Relaxed crystal structures

CaGdAgF6 (P-6), relaxed in r2SCAN:
{"group": "P-6", "cell": {"a": 6.147, "c": 3.54}, "sites": [["Ag", "1a", 0, 0, 0], ["Ca", "1d", "1/3", "2/3", 0.5], ["Gd", "1e", "2/3", "1/3", 0], ["F", "3j", 0.0778, 0.4106, 0], ["F", "3k", 0.3941, 0.2976, 0.5]]}

AgF3 (R-3c), relaxed in HSE06:
{"group": "R-3c", "cell": {"a": 5.461, "c": 14.157}, "sites": [["Ag", "6b", 0, 0, 0], ["F", "18e", 0.5989, 0, 0.25]]}

AgF2 (Pbca), relaxed in HSE06:
{"group": "Pbca", "cell": {"a": 5.135, "b": 5.614, "c": 6.099}, "sites": [["Ag", "4a", 0, 0, 0], ["F", "8c", 0.1886, 0.1992, 0.3783]]}

Ag3F8 (P-1), relaxed in r2SCAN:
{"group": "P-1", "cell": {"a": 5.031, "b": 5.564, "c": 6.442, "alpha": 119.32, "beta": 91.72, "gamma": 80.31}, "sites": [["Ag", "1a", 0, 0, 0], ["Ag", "2i", 0.2499, 0.6638, 0.368], ["F", "2i", 0.2786, 0.268, 0.1287], ["F", "2i", 0.7605, 0.4236, 0.378], ["F", "2i", 0.2582, 0.7453, 0.1059], ["F", "2i", 0.7639, 0.9541, 0.3923]]}

Ag3F8 (P-1), relaxed in HSE06:
{"group": "P-1", "cell": {"a": 8.541, "b": 7.343, "c": 5.514, "alpha": 47.22, "beta": 49.02, "gamma": 73.52}, "sites": [["Ag", "1a", 0, 0, 0], ["Ag", "1d", 0.5, 0, 0], ["Ag", "1c", 0, 0.5, 0], ["F", "2i", 0.3182, 0.9236, -0.0205], ["F", "2i", 0.0992, 0.3453, 0.7289], ["F", "2i", 0.148, 0.1327, 0.4393], ["F", "2i", 0.3236, 0.6778, 0.6122]]}
